Relaxed crystal structures

Ti6TlPbN (P3m1), relaxed in LDA:
{"group": "P3m1", "cell": {"a": 5.858, "c": 4.719}, "sites": [["Ti", "3d", 0.8385, 0.1615, 0.259], ["Ti", "3d", 0.1615, 0.8385, 0.7441], ["Tl", "1b", "1/3", "2/3", 0.2458], ["Pb", "1c", "2/3", "1/3", 0.7582], ["N", "1a", 0, 0, 0.0021]]}

Ti6TlPbN (P4mm), relaxed in LDA:
{"group": "P4mm", "cell": {"a": 4.136, "c": 8.119}, "sites": [["Ti", "2c", 0.5, 0, 0], ["Ti", "2c", 0.5, 0, 0.5012], ["Ti", "1b", 0.5, 0.5, 0.2574], ["Ti", "1b", 0.5, 0.5, 0.7393], ["Tl", "1a", 0, 0, 0.251], ["Pb", "1a", 0, 0, 0.7475], ["N", "1b", 0.5, 0.5, -0.0001]]}

Ti6InPbN (P4mm), relaxed in LDA:
{"group": "P4mm", "cell": {"a": 4.124, "c": 8.134}, "sites": [["Ti", "2c", 0.5, 0, 0], ["Ti", "2c", 0.5, 0, 0.497], ["Ti", "1b", 0.5, 0.5, 0.2557], ["Ti", "1b", 0.5, 0.5, 0.7384], ["In", "1a", 0, 0, 0.2498], ["Pb", "1a", 0, 0, 0.7453], ["N", "1b", 0.5, 0.5, -0.0021]]}
